Relaxed surfaces of Al5LiSb5I (Pmn21)

Miller indices refer to the conventional cell with roughly a = 4.4 Å, b = 52.7 Å, c = 6.2 Å. A slab's termination, or an adsorbate's site, needn't be the most stable one. Unless it was free, the lattice is the bulk crystal's, which may come from another functional.

A (171) slab (80 Al, 16 I, 16 Li and 80 Sb atoms), relaxed in r2SCAN+rVV10 with the first 70 atoms held:
192
Lattice="7.5564 0 0 2.4881 58.3811 0 0 0 27.0743" pbc="T T F"
Al 1.391 12.469 11.203
Sb 3.918 2.704 11.517
I 6.068 36.691 11.538
Sb 5.175 44.285 11.476
Al 2.654 5.051 11.638
Sb 5.168 19.506 11.574
Al 3.892 46.632 11.582
Al 3.907 21.853 11.698
Li 4.989 39.181 11.871
Sb 6.432 12.088 12.01
Sb 7.67 53.667 11.952
Al 5.169 14.435 12.131
Sb 7.588 29.012 12.051
Li 6.253 31.369 12.121
Al 6.406 56.014 12.074
Sb 7.696 4.67 12.445
Sb 8.931 46.247 12.385
Sb 1.392 21.471 12.503
Al 7.672 48.595 12.51
Al 6.432 7.017 12.566
Al 7.683 23.817 12.623
I 2.36 38.867 12.62
I 3.624 30.99 12.839
Sb 2.654 14.054 12.938
Al 8.763 41.43 12.93
Sb 3.891 55.634 12.881
Li 2.346 33.45 13.003
Al 2.628 57.98 13.002
Al 1.391 16.401 13.059
Sb 5.157 48.216 13.317
Sb 3.918 6.636 13.373
Sb 5.166 23.441 13.431
Al 3.892 50.562 13.437
Al 2.654 8.983 13.495
Al 3.929 25.803 13.58
Sb 6.325 40.732 13.647
I 7.331 33.208 13.831
Sb 7.669 57.599 13.809
Al 3.918 1.565 13.93
Sb 6.432 16.02 13.866
Al 5.18 43.111 13.876
Al 5.169 18.367 13.988
Li 6.124 35.657 14.045
Sb 8.933 50.182 14.244
Sb 7.696 8.602 14.301
Al 7.512 27.602 14.277
Al 6.433 10.949 14.423
Sb 1.41 25.391 14.368
Al 7.67 52.528 14.366
Sb 1.403 1.184 14.737
Sb 2.66 42.764 14.695
Sb 2.654 17.986 14.794
I 3.553 35.171 14.758
Al 8.934 45.112 14.802
Al 7.696 3.531 14.858
Al 1.393 20.333 14.917
Li 2.474 37.661 15.091
Sb 3.918 10.568 15.23
Sb 5.155 52.147 15.172
Sb 5.074 27.492 15.271
Li 3.738 29.849 15.34
Al 3.892 54.494 15.293
Al 2.654 12.915 15.351
Sb 6.417 44.727 15.605
Sb 5.181 3.15 15.665
Sb 6.434 19.951 15.723
Al 5.158 47.075 15.73
Al 3.918 5.497 15.786
Al 5.169 22.297 15.843
I 7.402 37.347 15.84
Sb 2.954 2.174 7.197
I 4.974 36.104 7.16
Sb 4.17 43.882 7.215
Sb 4.287 19.263 7.383
Sb 6.606 53.189 7.605
Sb 5.444 11.658 7.691
Sb 6.592 27.866 7.657
Li 3.748 38.326 7.793
Sb 7.483 45.469 7.998
Sb 6.305 3.84 8.051
Al 1.413 3.965 8.1
Sb 7.439 20.685 8.111
I 8.659 38.25 8.149
Al 2.578 45.657 8.072
Al 2.584 20.996 8.21
Al 1.688 27.742 8.152
Sb 2.508 54.9 8.476
Al 5.181 55.095 8.543
Sb 1.268 13.257 8.617
Al 3.941 13.508 8.641
Al 5.318 29.897 8.552
Sb 2.714 30.173 8.651
Li 7.596 40.607 8.726
Li 1.44 32.628 8.901
Al 6.575 47.698 8.944
Al 5.375 6.069 8.994
Al 6.438 22.942 8.986
Sb 2.707 6.115 9.117
Sb 3.911 47.767 9.089
Sb 3.806 23.15 9.211
Al 2.578 25.571 9.33
I 6.254 32.312 9.386
I 4.917 40.391 9.378
Al 9.037 57.12 9.397
Al 7.803 15.511 9.473
Al 2.69 1.237 9.613
Li 4.848 35.181 9.567
Al 3.733 42.978 9.613
Sb 5.156 15.632 9.708
Al 3.945 18.063 9.704
Sb 6.394 57.2 9.66
Al 1.466 8.275 9.911
Al 2.675 49.926 9.879
Al 6.411 52.286 10.009
Sb 6.408 8.215 10.137
Al 5.22 10.684 10.069
Sb 7.618 49.829 10.1
Sb 7.679 24.921 10.217
Al 6.443 27.298 10.319
Sb 8.872 42.288 10.444
I 2.309 34.614 10.506
Sb 0.211 0.757 10.586
Al 6.414 3.086 10.642
Sb 1.447 17.563 10.616
Li 8.614 37.179 10.603
Al 7.682 44.655 10.584
Al 7.659 19.913 10.707
Al 2.585 54.149 11.049
Sb 2.772 10.176 11.109
Al 2.496 29.135 11.135
Sb 3.969 51.831 11.077
Sb 3.94 26.934 11.194
I 8.636 29.488 16.008
Al 6.321 39.893 16.1
Sb 8.866 54.093 16.209
Sb 7.583 12.642 16.254
Al 7.711 56.643 16.257
Al 6.344 15.312 16.414
Li 7.135 31.923 16.37
Sb 2.662 22.028 16.541
Sb 2.574 46.694 16.586
Sb 1.341 5.099 16.674
Al 8.961 49.148 16.695
Al 7.711 7.557 16.758
Al 1.529 24.407 16.874
Sb 5.113 56.244 16.901
Sb 3.732 14.786 16.99
Sb 3.907 39.183 17.035
Al 2.817 41.636 17.132
Al 1.263 0.218 17.292
Al 2.312 17.232 17.411
I 4.651 31.328 17.35
Sb 6.415 48.71 17.436
Sb 5.142 7.18 17.475
Li 3.511 33.958 17.46
Sb 6.629 23.605 17.62
Al 5.045 25.852 17.613
Al 5.078 51.068 17.646
Al 3.785 9.541 17.709
Li 8.384 27.544 17.914
Al 6.421 54.299 17.941
Al 5.14 12.923 18.043
Sb 7.805 41.029 18.006
Al 6.532 43.41 18.016
Al 7.455 46.377 18.022
Al 5.218 1.797 18.093
Al 6.15 4.847 18.065
Li 3.998 28.513 18.097
I 8.488 33.428 18.086
Al 7.415 10.783 18.18
Al 6.146 19.103 18.223
Li 7.034 35.634 18.202
Al 8.683 52.268 18.189
Sb 8.943 57.834 18.239
Sb 7.454 16.648 18.406
Al 2.021 20.583 18.64
Al 2.396 44.961 18.649
Al 1.133 3.304 18.706
Sb 1.446 8.816 18.75
Sb 2.71 25.827 18.741
Sb 2.748 50.334 18.708
Al 5.245 40.574 18.793
I 4.605 35.769 19.046
Sb 2.794 1.396 19.163
Sb 4.103 43.008 19.155
Sb 3.659 18.589 19.258
I 6.222 27.583 19.419
Sb 7.179 21.356 19.543
Sb 5.197 10.892 19.61
Sb 6.46 52.371 19.613
Sb 7.734 44.801 20.049
Sb 6.435 3.292 20.065

A (122) slab (100 Al, 20 I, 20 Li and 100 Sb atoms), relaxed in r2SCAN+rVV10 with the first 86 atoms held:
240
Lattice="10.6816 0 0 -3.5668 53.0334 0 0 0 26.7065" pbc="T T F"
Sb 0.993 49.892 11.11
Al 3.661 49.892 11.107
I 7.868 27.736 11.174
Li -0.105 27.865 11.239
Sb 0.997 12.127 11.302
Al 3.666 12.128 11.299
Sb 4.556 38.952 11.333
Al 7.225 38.95 11.331
Sb 4.559 1.187 11.523
Al 7.228 1.187 11.52
Sb 0.996 16.459 11.714
Al 3.666 16.454 11.713
Sb 4.555 43.279 11.745
Al 7.223 43.28 11.742
Al -0.017 32.575 11.814
Sb 4.559 5.516 11.936
Al 7.228 5.516 11.934
Al 3.545 20.581 11.934
Sb 8.05 32.245 11.862
Sb 0.931 20.897 12.044
I 0.749 25.454 12.221
Sb 4.555 47.608 12.157
Al 7.223 47.608 12.155
Sb 4.56 9.844 12.35
Al 7.228 9.844 12.347
Li 3.457 25.315 12.261
Al 0.104 36.67 12.376
Sb 8.116 36.665 12.376
Al -3.458 51.937 12.568
Sb 4.555 51.936 12.57
I 0.799 30.027 12.728
Sb 4.561 14.171 12.764
Al 7.229 14.173 12.762
Li 3.548 29.981 12.836
Sb -2.565 40.996 12.792
Al 0.104 40.996 12.789
Al 0.108 3.232 12.981
Sb 8.121 3.231 12.983
Sb 4.573 18.491 13.194
Al 7.245 18.527 13.199
Sb -2.565 45.324 13.205
Al 0.104 45.324 13.202
I 4.361 22.91 13.314
Al 0.108 7.561 13.394
Sb 8.122 7.56 13.397
Li 7.11 22.935 13.428
Sb 1.011 34.389 13.446
Al 3.683 34.353 13.444
Sb -2.565 49.653 13.618
Al 0.104 49.653 13.615
I 4.311 27.496 13.681
Li 7.019 27.625 13.747
Al 0.108 11.889 13.807
Sb 8.122 11.888 13.81
Sb 0.999 38.713 13.841
Al 3.667 38.711 13.838
Sb 1.002 0.948 14.031
Al 3.67 0.948 14.028
Al 0.109 16.215 14.22
Sb 8.12 16.22 14.221
Al 3.666 43.041 14.25
Al 7.107 32.336 14.321
Sb 0.998 43.04 14.252
Sb 1.002 5.276 14.444
Al 3.67 5.276 14.441
Al -0.013 20.342 14.442
Sb 4.493 32.005 14.369
Sb 8.055 20.657 14.552
I 7.873 25.215 14.729
Sb 0.997 47.369 14.665
Al 3.666 47.369 14.662
Li -0.101 25.076 14.769
Sb 1.002 9.605 14.857
Al 3.671 9.605 14.854
Sb 4.558 36.425 14.884
Al 7.228 36.431 14.884
Sb 0.997 51.697 15.078
Al 3.666 51.698 15.075
I 7.923 29.788 15.236
Sb 1.003 13.932 15.271
Al 3.672 13.934 15.269
Li -0.01 29.742 15.343
Sb 4.56 40.757 15.299
Al 7.228 40.757 15.296
Sb 4.564 2.992 15.491
Al 7.232 2.993 15.488
I 7.676 25.61 6.903
Sb 0.91 48.798 7.077
Sb 0.883 11.124 7.178
Sb 4.51 37.939 7.268
Sb 0.859 51.757 7.303
Li -0.491 25.689 7.491
I 7.572 30.329 7.48
Sb 0.849 15.219 7.596
Sb 4.383 40.848 7.606
Sb 4.228 3.289 7.677
Al 3.273 47.976 7.83
Al 3.108 10.128 7.9
Sb 0.851 18.241 7.898
Li -0.582 30.381 7.935
Sb 4.199 45.515 7.987
Sb 4.225 7.729 8.132
I 0.702 23.351 8.065
Al 6.888 37.211 8.113
Al 3.247 52.271 8.139
Sb 7.796 34.734 8.166
Al 3.224 14.516 8.31
Al 6.571 3.653 8.448
Li 3.288 23.545 8.486
I 0.705 28.022 8.539
Al 6.762 41.494 8.459
Al 0.372 43.742 8.455
Sb 4.66 50.102 8.554
Sb 4.523 12.275 8.673
Al 3.251 18.742 8.691
Sb -2.439 39.321 8.822
Al 6.68 45.734 8.762
Sb 8.041 1.459 8.888
Al 6.686 8.096 8.882
Li 3.35 28.16 8.868
Al -0.421 34.986 8.958
Sb 4.649 16.587 9.127
Sb 0.699 32.578 9.2
Sb -2.518 43.585 9.202
Al 7.156 50.059 9.209
Sb 7.976 5.783 9.295
Al 7.033 12.322 9.356
Sb 4.277 21.09 9.37
Li 7.035 25.777 9.401
Al 10.584 1.394 9.528
Al 0.075 39.342 9.514
Al 0.264 10.23 9.56
Sb -2.466 47.735 9.596
Al 0.279 47.879 9.56
I 4.296 25.767 9.671
Al 3.768 37.063 9.699
Sb 8.206 10.043 9.788
Al 7.15 16.612 9.764
Sb 1.068 36.947 9.844
Al -0.115 5.777 9.868
Al 0.339 52.164 9.942
Al 6.759 20.721 9.99
Al 3.141 32.893 9.971
Al 0.365 14.434 10.141
Li 7.264 30.267 10.079
I 4.288 30.455 10.15
Sb -2.376 52.222 10.051
Al 3.693 41.211 10.234
Al 3.871 3.476 10.278
Sb 8.342 14.379 10.252
Sb 1.029 41.583 10.282
Sb 1.103 3.523 10.442
Al 0.382 18.736 10.537
I 7.815 23.073 10.643
Sb 0.92 45.509 10.622
Sb 8.305 18.764 10.657
Li 0.09 23.154 10.706
Al 3.594 45.57 10.661
Al 3.714 7.79 10.805
Sb 1.004 7.932 10.826
Al 7.34 34.594 10.838
Sb 4.624 34.788 10.906
Al 3.618 18.258 15.7
Al 7.41 45.248 15.735
Sb 0.955 18.259 15.758
I 0.804 22.661 15.83
Sb 4.601 45.032 15.796
Sb 4.609 7.319 15.882
Sb 8.196 34.149 15.945
Al 7.302 7.504 15.951
Al 0.23 34.289 15.994
Li 3.571 22.846 16.061
Sb 4.628 49.384 16.064
Sb 4.653 11.628 16.231
I 0.872 27.281 16.197
Sb -2.365 38.478 16.239
Al 7.334 49.416 16.241
Al 7.36 11.646 16.433
Li 3.691 27.44 16.406
Sb 8.209 0.744 16.474
Al 0.421 38.478 16.5
Al 0.243 0.674 16.642
Sb 1.122 31.836 16.646
Sb -2.395 42.824 16.6
Sb 8.298 5.109 16.742
Sb 4.64 16.023 16.66
Sb 4.623 20.453 16.823
Al 7.365 15.993 16.864
Al 0.333 42.818 16.892
Al 7.267 19.986 17.045
Al 3.771 32.202 16.954
Al 0.36 4.995 17.104
Al 0.011 47.185 17.185
Al 0.047 9.35 17.384
Li 6.986 24.816 17.422
I 4.274 25.029 17.445
Al 3.617 36.172 17.425
Sb -2.672 47.12 17.438
Sb 8.055 9.367 17.611
Sb 0.949 36.158 17.681
Al -0.005 51.448 17.706
Al 3.56 40.554 17.817
Al 6.043 43.373 17.751
Sb -2.666 51.429 17.79
Al 0.012 13.641 17.895
Sb 8.033 13.69 17.946
I 4.427 29.702 17.896
Al 6.337 38.337 17.869
Al 2.891 50.116 17.939
Al 3.552 2.643 18.005
Al 3.123 44.308 17.985
Al 3.301 6.553 18.083
Al 2.921 12.339 18.114
Li 7.215 29.691 18.129
Sb 0.919 40.519 18.091
Sb 0.906 2.692 18.228
Li -0.165 21.455 18.232
Al 6.957 33.438 18.207
Al 2.917 52.689 18.177
Al 6.312 4.956 18.348
Al 2.916 14.909 18.371
Al 0.073 17.943 18.358
I 7.945 22.351 18.386
Al -0.663 32.193 18.423
Sb 8.067 17.99 18.498
Li -0.316 27.091 18.548
Sb 0.699 44.928 18.487
Sb 0.845 7.111 18.648
Al 2.923 19.927 18.674
Sb 4.464 33.981 18.763
I 7.822 27.084 18.87
Sb 0.732 49.111 18.89
Sb 0.77 11.309 19.05
Sb 4.226 38.233 19.173
Sb 4.339 0.471 19.323
Sb 0.764 15.666 19.529
Sb 4.391 42.568 19.516
Sb 4.26 4.722 19.761
Sb 8.068 31.83 19.927
Sb 0.947 19.834 20.128

A (151) slab (80 Al, 16 I, 16 Li and 80 Sb atoms), relaxed in r2SCAN+rVV10 with the first 73 atoms held:
192
Lattice="7.5564 0 0 -2.5407 55.7144 0 0 0 27.5299" pbc="T T F"
Al 2.667 0.073 11.307
Al -0.031 22.778 11.321
Al 1.404 11.511 11.407
Sb 2.656 42.005 11.36
Sb 1.39 53.443 11.458
Sb 2.667 9.166 11.557
Sb 1.423 20.592 11.667
I -0.141 32.638 11.748
Al -1.295 35.22 11.759
Al 5.169 46.41 11.902
Al 6.446 2.133 12.002
Al 5.182 13.571 12.101
Li 3.751 25.133 12.118
Sb -1.124 44.065 12.053
Sb -2.388 55.502 12.152
Sb 6.446 11.226 12.252
Sb 5.087 22.784 12.321
Al 2.678 36.999 12.504
Sb 3.823 34.609 12.552
Al 1.391 48.469 12.597
Al 2.667 4.193 12.696
Sb 2.654 46.124 12.748
Sb 3.931 1.848 12.847
Al 1.406 15.632 12.798
Li -0.156 27.302 12.754
Sb 2.667 13.286 12.947
I 1.122 24.84 12.876
Al -1.123 39.094 13.193
Al 5.169 50.53 13.292
Al 6.446 6.253 13.391
Sb 0.159 36.749 13.358
Sb -1.124 48.185 13.442
Sb 0.153 3.908 13.542
Al 5.182 17.689 13.49
Li 3.623 29.615 13.533
Sb 6.447 15.345 13.642
I 4.83 27.157 13.605
Al 2.656 41.15 13.888
Sb 3.916 38.804 14.035
Al 1.391 52.59 13.986
Al 2.668 8.314 14.086
Sb 2.654 50.244 14.137
Sb 3.931 5.968 14.236
Al 1.428 19.773 14.21
Sb 2.665 17.41 14.336
I 1.052 29.215 14.298
Li -0.027 31.726 14.341
Al -1.124 43.212 14.581
Al 5.011 21.641 14.695
Sb 0.141 40.867 14.733
Al -2.388 54.65 14.681
Al 6.446 10.373 14.781
Sb -1.124 52.305 14.832
Sb 0.153 8.028 14.931
Sb 6.465 19.455 15.041
I 4.901 31.5 15.122
Al 3.747 34.082 15.133
Al 2.655 45.272 15.276
Al 3.931 0.995 15.375
Sb 3.918 42.927 15.427
Al 2.668 12.434 15.475
Li 1.237 23.995 15.492
Sb 2.654 54.365 15.526
Sb 3.931 10.089 15.626
Sb 2.573 21.646 15.695
Sb 1.309 33.472 15.926
Al 0.164 35.861 15.878
Al -1.124 47.332 15.971
Al 0.153 3.056 16.07
Li 4.886 26.164 16.127
Sb 0.14 44.986 16.121
Sb 1.416 0.711 16.221
Al 6.448 14.494 16.172
Sb 1.51 40.81 6.994
Sb 0.257 52.271 7.08
Sb 1.54 7.996 7.179
I -1.387 31.436 7.313
Sb 0.02 19.768 7.373
Li 5.069 33.716 7.691
Sb 5.049 42.748 7.746
Al 0.135 42.805 7.701
Al -1.13 54.25 7.801
Sb 3.786 54.185 7.849
Sb 5.059 9.894 7.947
Al 0.143 9.966 7.9
Sb 3.81 20.758 8.031
Al 1.494 21.802 8.187
Al 6.118 21.814 8.206
I 2.318 33.898 8.197
Al 4.071 45.027 8.441
Al 5.35 0.752 8.541
Al 4.089 12.177 8.637
Sb 1.429 45.058 8.578
Sb 2.706 0.797 8.653
Sb 1.443 12.226 8.751
Sb 0.054 23.879 8.872
Li 6.2 26.245 9.041
Al 1.281 36.161 9.006
Sb -1.276 35.758 9.095
Al 0.278 47.339 9.093
Al 1.555 3.072 9.192
Al 0.283 14.49 9.305
Sb 5.211 47.268 9.274
Sb 6.489 2.993 9.374
I 3.621 25.9 9.419
Sb 5.218 14.423 9.466
Al 5.272 38.113 9.593
Al 1.404 40.467 9.55
Al 0.153 51.904 9.631
Al 1.431 7.629 9.731
Li 2.56 28.285 9.72
Al 3.961 49.555 9.7
Al 5.24 5.279 9.8
Al 3.981 16.727 9.866
Al 0.136 19.057 9.91
Li -1.341 30.808 9.862
Sb 2.672 38.089 10.002
Sb 1.372 49.484 10.059
Sb 2.651 5.213 10.161
Sb 1.388 16.649 10.231
I -0.099 28.336 10.189
Al 5.13 42.358 10.428
Al 3.87 53.785 10.529
Al 5.148 9.507 10.631
Al 3.926 20.941 10.732
Sb -1.018 40.076 10.69
Sb -2.269 51.493 10.778
Sb 6.566 7.217 10.878
I 3.674 30.441 10.891
Li 2.487 32.881 10.902
Sb 5.289 18.626 11.018
Al 1.396 44.337 11.239
I 6.153 23.683 16.244
Sb 0.153 12.153 16.32
Al 3.927 38.094 16.621
Al 2.741 49.56 16.727
Al 4.019 5.289 16.825
Sb 5.165 35.606 16.767
Sb 3.889 47.102 16.806
Sb 5.164 2.832 16.898
Al 2.733 16.688 16.917
Li 1.139 28.44 16.884
Sb 3.904 14.253 16.995
I 2.312 25.963 17.093
Sb 1.334 37.76 17.321
Sb 0.097 49.3 17.32
Sb 1.374 5.03 17.41
Al -0.063 40.223 17.4
Sb 0.092 16.457 17.518
Al -1.307 51.713 17.516
Al -0.029 7.437 17.615
Al 6.197 18.842 17.709
I 6.179 27.918 17.795
Li 5.172 30.539 17.905
Al 3.877 42.005 18.007
Al 2.446 20.409 18.084
Al 2.26 35.476 18.136
Al 2.62 53.488 18.126
Al 3.898 9.213 18.227
Sb 5.112 39.639 18.389
I 2.499 30.172 18.473
Sb 3.864 51.13 18.496
Sb 5.142 6.854 18.596
Al 1.285 32.618 18.561
Al 0.091 43.948 18.633
Sb 3.843 18.229 18.716
Al -1.167 55.43 18.75
Al 0.115 11.15 18.847
Al 4.995 33.927 18.895
Li 6.167 22.66 18.953
Li 0.364 26.15 19.026
Sb 1.417 41.69 19.005
Al 3.638 45.523 18.964
Al 0.838 47.475 18.954
Al 4.92 1.285 19.075
Al 2.117 3.238 19.076
Sb 0.164 53.177 19.126
Sb 1.443 8.898 19.225
Al 3.655 12.714 19.176
Al 0.844 14.647 19.156
Sb 0.079 20.343 19.194
I 3.555 22.38 19.652
Sb -1.001 32.113 19.68
Sb 5.225 43.641 19.715
Sb 3.968 55.124 19.83
Sb 5.25 10.845 19.93
Sb 2.731 34.132 20.252
Sb 1.442 45.577 20.473
Sb 2.728 1.342 20.59
Sb 1.465 12.773 20.692
Li 1.072 22.341 20.719
I -0.503 24.502 20.823

A (181) slab (80 Al, 16 I, 16 Li and 80 Sb atoms), relaxed in r2SCAN+rVV10 with the first 68 atoms held:
192
Lattice="7.5564 0 0 -2.5539 59.9877 0 0 0 26.3984" pbc="T T F"
Al 3.721 43.702 10.924
Al 2.63 50.879 10.89
Al 1.364 58.311 10.852
I 2.289 35.444 11.383
Sb 5.168 20.192 11.527
Sb 3.924 27.61 11.5
Al 2.47 29.823 11.527
Sb 0.139 5.331 11.601
Sb 6.432 12.762 11.564
Sb 1.283 42.967 11.603
Sb -1.151 57.888 11.638
Li 1.082 37.878 11.728
Sb 0.115 50.458 11.675
Al 6.432 7.668 11.848
Al 5.169 15.099 11.812
Al 3.907 22.529 11.777
Al 0.14 0.237 11.885
Al -1.15 52.794 11.921
Al 0.138 45.331 11.959
I -1.489 37.355 12.414
Sb 0.032 29.659 12.514
Sb 3.918 7.245 12.633
Sb 2.654 14.675 12.596
Sb 1.392 22.104 12.56
Li -1.304 32.009 12.71
Sb 3.892 52.371 12.707
Sb 2.628 59.801 12.67
Al 1.391 17.012 12.844
Al 0.127 24.44 12.806
Sb 5.175 44.94 12.759
Al 3.918 2.151 12.917
Al 2.654 9.582 12.88
Li 4.989 39.823 12.88
Al 3.892 47.279 12.991
Al 2.628 54.708 12.954
I 3.624 31.592 13.407
Sb 6.432 16.589 13.629
Sb 5.166 24.022 13.592
I 2.36 39.469 13.611
Sb 1.403 1.727 13.702
Sb 0.139 9.158 13.665
Li 2.346 34.04 13.702
Sb 0.113 54.284 13.739
Sb 1.375 46.852 13.773
Al 0.14 4.064 13.949
Al 6.433 11.495 13.913
Al 5.169 18.925 13.876
Al 3.929 26.373 13.868
Al 0.116 49.189 14.023
Al -1.15 56.621 13.986
Al 1.206 42.012 14.058
I -0.225 33.753 14.517
Sb 1.41 25.919 14.633
Sb 5.181 3.64 14.734
Sb 3.918 11.071 14.698
Sb 2.654 18.501 14.661
Al -0.044 28.132 14.66
Sb -1.232 41.277 14.736
Sb 5.157 48.767 14.809
Sb 3.891 56.198 14.771
Al 2.654 13.408 14.945
Al 1.393 20.839 14.91
Li -1.433 36.188 14.861
Al 3.918 5.977 14.981
Al 2.628 58.534 15.018
Al 5.18 43.64 15.093
Al 3.892 51.104 15.055
I 3.553 35.664 15.548
I 1.298 34.98 6.933
Sb 4.378 20.159 7.341
Sb 3.121 27.585 7.282
I -0.092 43.096 7.256
Sb -1.002 50.127 7.279
Sb 6.897 5.288 7.408
Sb 5.635 12.717 7.365
Sb -1.922 57.835 7.463
Li 0.045 37.104 7.651
Sb 6.275 28.819 8.038
Sb 1.202 14.123 8.149
Sb -0.065 21.538 8.115
I 4.959 37.12 8.07
Sb 2.465 6.703 8.187
Al 2.662 21.824 8.248
Al 1.433 29.258 8.219
Al 5.192 6.96 8.322
Al 3.93 14.388 8.279
Sb 3.676 44.512 8.344
Sb 1.189 59.225 8.292
Sb 2.532 51.82 8.353
Al 5.189 52.009 8.352
Al 3.913 59.491 8.384
Al -1.333 45 8.479
Li 3.79 39.323 8.855
Al 4.897 30.811 8.992
Al 6.513 23.745 9.145
Al 1.479 8.901 9.233
Al 0.217 16.324 9.186
I 1.143 39.127 9.238
Al 2.753 1.452 9.292
Li 1.189 33.933 9.298
Al 2.739 46.739 9.338
Sb 3.871 23.873 9.432
Sb 2.399 31.421 9.397
Al 1.506 53.996 9.357
Sb 0.108 1.576 9.544
Sb 6.394 9.013 9.51
Sb 5.131 16.439 9.47
Al 2.676 26.293 9.542
Al 5.193 11.429 9.614
Al 3.932 18.855 9.581
Li 0.05 41.599 9.573
Sb -1.143 54.074 9.556
Al 6.46 3.991 9.653
Sb 0.127 46.785 9.681
Al -1.128 49.195 9.664
Al -2.341 56.501 9.688
I 6.1 33.107 10.089
Sb 0.188 25.71 10.426
Li 4.83 35.725 10.367
Sb 2.705 10.879 10.517
Sb 1.442 18.299 10.474
I 4.983 41.191 10.499
Sb 3.972 3.449 10.555
Sb 2.719 55.997 10.604
Al 2.627 5.796 10.73
Al 1.364 13.223 10.697
Al 0.103 20.643 10.665
Al -1.125 28.064 10.658
Sb 3.997 48.585 10.681
Sb 0.075 12.933 15.842
Sb 6.379 20.394 15.787
Sb 5.111 27.82 15.78
Li 3.922 30.327 15.802
Sb 1.343 5.5 15.877
Li 2.63 38.219 15.949
Sb 1.323 50.621 15.943
Sb 0.056 58.054 15.916
Al 6.454 15.416 16.025
Al 5.208 22.927 15.999
Sb 2.619 43.151 15.996
Al 1.437 0.547 16.096
Al 0.174 7.982 16.06
Al 0.133 53.1 16.133
Al 1.4 45.641 16.17
I 1.159 29.982 16.471
Sb 2.579 22.536 16.606
Sb 5.167 7.534 16.734
Sb 3.883 15.002 16.72
I -0.031 37.615 16.667
Sb 6.433 0.095 16.775
Sb 5.138 52.631 16.839
Sb -1.13 45.133 16.908
Al 3.82 9.817 17.144
Al 2.542 17.334 17.073
Li -0.078 32.615 17.107
Al -0.14 42.708 17.097
Al 5.083 2.375 17.177
Al 6.238 5.218 17.248
Al 4.975 12.682 17.188
Al 1.279 24.952 17.186
Al -1.343 39.979 17.196
Al 5.082 47.446 17.218
Al 3.793 54.922 17.208
Al -1.349 50.296 17.281
Al 4.949 57.765 17.273
Al 3.933 20.616 17.594
Al 6.164 18.484 17.668
Al 4.776 25.892 17.66
Li 2.843 28.266 17.737
Li 3.524 33.93 17.675
Al 1.125 3.588 17.789
Al -0.147 11.021 17.753
I 4.994 31.774 17.836
Al 2.347 41.146 17.824
Al 1.118 48.688 17.833
Al -0.164 56.14 17.825
Sb 0.224 16.521 18.1
Sb 6.5 23.959 18.07
Sb 2.746 1.62 18.191
Sb 1.48 9.056 18.155
Sb 3.915 39.173 18.186
Sb 2.74 46.719 18.241
Sb 1.455 54.169 18.221
Li 1.959 37.01 18.636
I 1.247 34.346 18.932
Sb 3.943 18.543 19.087
Sb 2.651 25.998 19.125
Sb 6.454 3.56 19.202
Sb 5.18 11.03 19.157
Sb 0.069 41.123 19.154
Sb -1.108 48.638 19.24
Sb 5.16 56.114 19.232
